Relaxed structures: P63/mmc La(0001) on Pm-3m ScPt3(111)

9 cells of La(0001) on 4 of ScPt3(111), with [2-1-10] along [10-1]; the film is strained by −0.1% and −0.1% in the plane and +0.3% along its normal. The learned potential PET-MAD placed the film on the substrate, for up to three pairs of terminations. DFT then relaxed up to 6 Å on each side of the interface, with the rest of the substrate held and the rest of the film rigid, and the same atoms of each slab alone.

The strained slab of P63/mmc La(0001) alone (La36), relaxed in r2SCAN+rVV10:
36
Lattice="11.2386 0 0 -5.6193 9.7329 0 0 0 21.6" pbc="T T F"
La 0.756 0.987 6.284
La 4.508 0.981 6.298
La 8.256 1.002 6.28
La -1.121 4.222 6.305
La 2.64 4.241 6.288
La 6.385 4.225 6.286
La -2.98 7.481 6.277
La 0.766 7.47 6.287
La 4.501 7.462 6.3
La 0.776 3.139 9.119
La 4.515 3.148 9.125
La 8.256 3.139 9.112
La -1.105 6.395 9.123
La 2.639 6.384 9.112
La 6.397 6.387 9.114
La -2.984 9.629 9.092
La 0.774 9.63 9.115
La 4.517 9.638 9.114
La 0.856 0.931 12.305
La 4.602 0.931 12.305
La 8.348 0.931 12.305
La -1.018 4.176 12.305
La 2.729 4.176 12.305
La 6.475 4.176 12.305
La -2.891 7.42 12.305
La 0.856 7.42 12.305
La 4.602 7.42 12.305
La 0.848 3.099 15.074
La 4.594 3.099 15.074
La 8.341 3.099 15.074
La -1.025 6.344 15.074
La 2.721 6.344 15.074
La 6.467 6.344 15.074
La -2.898 9.588 15.074
La 0.848 9.588 15.074
La 4.594 9.588 15.074
